Relaxed structures: P-3m1 Sc2C(0001) on I4/mmm WSi2(110)

7 cells of Sc2C(0001) on 4 of WSi2(110), with [1-540] along [1-11]; the film is strained by +3.1% and +2.4% in the plane and −0.3% along its normal. The learned potential PET-MAD placed the film on the substrate, for up to three pairs of terminations. DFT then relaxed up to 6 Å on each side of the interface, with the rest of the substrate held and the rest of the film rigid, and the same atoms of each slab alone.

The interface (21 C, 42 Sc, 48 Si and 24 W atoms), relaxed in r2SCAN+rVV10:
135
Lattice="9.0159 0 0 -4.4626 7.834 0 0 0 40.32" pbc="T T F"
Si 3.411 0.643 6.581
Si 7.919 0.643 6.581
Si -1.134 3.282 6.581
Si 3.374 3.282 6.581
Si 1.18 4.56 6.581
Si 5.688 4.56 6.581
Si -3.365 7.199 6.581
Si 1.143 7.199 6.581
W 1.141 1.959 6.74
W 5.649 1.959 6.74
W -1.09 5.876 6.74
W 3.418 5.876 6.74
W 0.001 0.002 8.938
W 4.509 0.002 8.938
Si 2.262 1.307 8.865
Si 6.77 1.307 8.865
Si 0.017 2.612 8.863
Si 4.525 2.612 8.863
W -2.23 3.919 8.938
W 2.278 3.919 8.938
Si 0.03 5.224 8.865
Si 4.538 5.224 8.865
Si -2.215 6.529 8.863
Si 2.293 6.529 8.863
Si 3.393 0.648 11.142
Si 7.901 0.648 11.142
W 1.138 1.959 11.142
W 5.646 1.959 11.142
Si -1.117 3.269 11.142
Si 3.392 3.269 11.142
Si 1.162 4.565 11.142
Si 5.67 4.565 11.142
W -1.093 5.875 11.142
W 3.415 5.875 11.142
Si -3.348 7.186 11.142
Si 1.16 7.186 11.142
W 4.506 0.001 13.391
W 9.011 0.005 13.389
Si 2.255 1.314 13.411
Si 6.758 1.31 13.418
Si 0.019 2.608 13.411
Si 4.527 2.606 13.418
W 2.275 3.912 13.396
W 6.784 3.914 13.393
Si 0.029 5.221 13.397
Si 4.527 5.224 13.406
Si -2.211 6.525 13.392
Si 2.294 6.525 13.408
W -1.093 5.864 15.609
W 3.399 5.872 15.632
Si -3.368 7.186 15.639
Si 3.394 0.658 15.682
Si 7.881 0.656 15.712
W 1.138 1.962 15.652
W 5.65 1.968 15.665
Si -1.103 3.254 15.709
Si 3.395 3.27 15.733
Si 1.161 4.566 15.704
Si 5.659 4.555 15.673
Si 1.164 7.191 15.703
W 4.469 0.018 17.85
Si -2.22 6.527 17.761
W 4.544 7.786 17.84
Si 2.195 1.264 17.924
W -2.204 3.946 17.86
W 2.273 3.92 17.904
Si 4.565 5.214 17.897
Si 0 5.309 17.939
Si 6.749 1.322 18.05
Si 2.312 6.495 18.018
Si 0.021 2.578 18.054
Si 4.547 2.634 18.068
Sc 2.94 2.026 20.432
Sc 0.41 4.206 20.424
Sc 3.576 5.322 20.438
Sc -2.176 6.443 20.414
Sc -0.295 0.901 20.496
Sc 6.158 3.065 20.498
Sc 1.08 7.599 20.474
C 3.574 0.128 21.722
C 6.807 1.239 21.733
C 1.009 2.36 21.733
C 4.24 3.469 21.725
C -1.543 4.6 21.743
C 1.675 5.724 21.716
C 4.907 6.826 21.73
Sc -0.261 6.09 22.85
Sc 1.651 0.48 22.853
Sc 4.843 1.595 22.883
Sc -0.91 2.76 22.888
Sc 2.305 3.856 22.871
Sc 5.544 4.977 22.857
Sc 2.992 7.191 22.875
Sc -0.418 0.87 26.128
Sc 2.808 1.989 26.128
Sc 6.035 3.108 26.128
Sc 0.245 4.227 26.128
Sc 3.472 5.346 26.128
Sc -2.318 6.465 26.128
Sc 0.909 7.584 26.128
C 3.44 0.124 27.34
C 6.667 1.244 27.34
C 0.877 2.363 27.34
C 4.104 3.482 27.34
C -1.686 4.601 27.34
C 1.541 5.72 27.34
C 4.767 6.839 27.34
Sc 1.51 0.5 28.556
Sc 4.737 1.619 28.556
Sc -1.053 2.738 28.556
Sc 2.174 3.857 28.556
Sc 5.4 4.977 28.556
Sc -0.389 6.096 28.556
Sc 2.837 7.215 28.556
Sc -0.405 0.844 31.56
Sc 2.822 1.963 31.56
Sc 6.048 3.083 31.56
Sc 0.259 4.202 31.56
Sc 3.485 5.321 31.56
Sc -2.304 6.44 31.56
Sc 0.922 7.559 31.56
C 3.452 0.099 32.816
C 6.679 1.218 32.816
C 0.889 2.338 32.816
C 4.116 3.457 32.816
C -1.674 4.576 32.816
C 1.553 5.695 32.816
C 4.779 6.814 32.816
Sc 1.524 0.473 33.936
Sc 4.75 1.592 33.936
Sc -1.039 2.711 33.936
Sc 2.187 3.83 33.936
Sc 5.414 4.95 33.936
Sc -0.376 6.069 33.936
Sc 2.851 7.188 33.936

The strained slab of P-3m1 Sc2C(0001) alone (21 C and 42 Sc atoms), relaxed in r2SCAN+rVV10:
63
Lattice="9.0159 0 0 -4.4626 7.834 0 0 0 26.88" pbc="T T F"
Sc -0.347 0.871 6.783
Sc 2.88 1.99 6.783
Sc 6.106 3.109 6.783
Sc 0.317 4.228 6.783
Sc 3.543 5.348 6.783
Sc -2.247 6.467 6.783
Sc 0.98 7.586 6.783
C 3.516 0.122 7.812
C 6.742 1.241 7.812
C 0.953 2.36 7.812
C 4.179 3.479 7.812
C -1.61 4.599 7.812
C 1.616 5.718 7.812
C 4.843 6.837 7.812
Sc 1.584 0.494 9.143
Sc 4.811 1.613 9.142
Sc -0.979 2.732 9.143
Sc 2.248 3.852 9.143
Sc 5.474 4.971 9.143
Sc -0.315 6.09 9.142
Sc 2.911 7.209 9.143
Sc -0.377 0.882 12.236
Sc 2.849 2.002 12.236
Sc 6.076 3.121 12.236
Sc 0.286 4.24 12.236
Sc 3.513 5.359 12.236
Sc -2.277 6.478 12.236
Sc 0.95 7.597 12.236
C 3.481 0.137 13.447
C 6.708 1.256 13.447
C 0.918 2.376 13.447
C 4.145 3.495 13.447
C -1.645 4.614 13.447
C 1.582 5.733 13.447
C 4.808 6.852 13.447
Sc 1.551 0.513 14.664
Sc 4.778 1.632 14.664
Sc -1.012 2.751 14.664
Sc 2.215 3.87 14.664
Sc 5.441 4.989 14.664
Sc -0.348 6.109 14.664
Sc 2.878 7.228 14.664
Sc -0.364 0.857 17.667
Sc 2.863 1.976 17.667
Sc 6.089 3.095 17.667
Sc 0.3 4.215 17.667
Sc 3.526 5.334 17.667
Sc -2.263 6.453 17.667
Sc 0.963 7.572 17.667
C 3.493 0.112 18.923
C 6.72 1.231 18.923
C 0.93 2.35 18.923
C 4.157 3.47 18.923
C -1.633 4.589 18.923
C 1.594 5.708 18.923
C 4.82 6.827 18.923
Sc 1.565 0.486 20.043
Sc 4.791 1.605 20.043
Sc -0.998 2.724 20.043
Sc 2.228 3.843 20.043
Sc 5.455 4.962 20.043
Sc -0.335 6.082 20.043
Sc 2.892 7.201 20.043
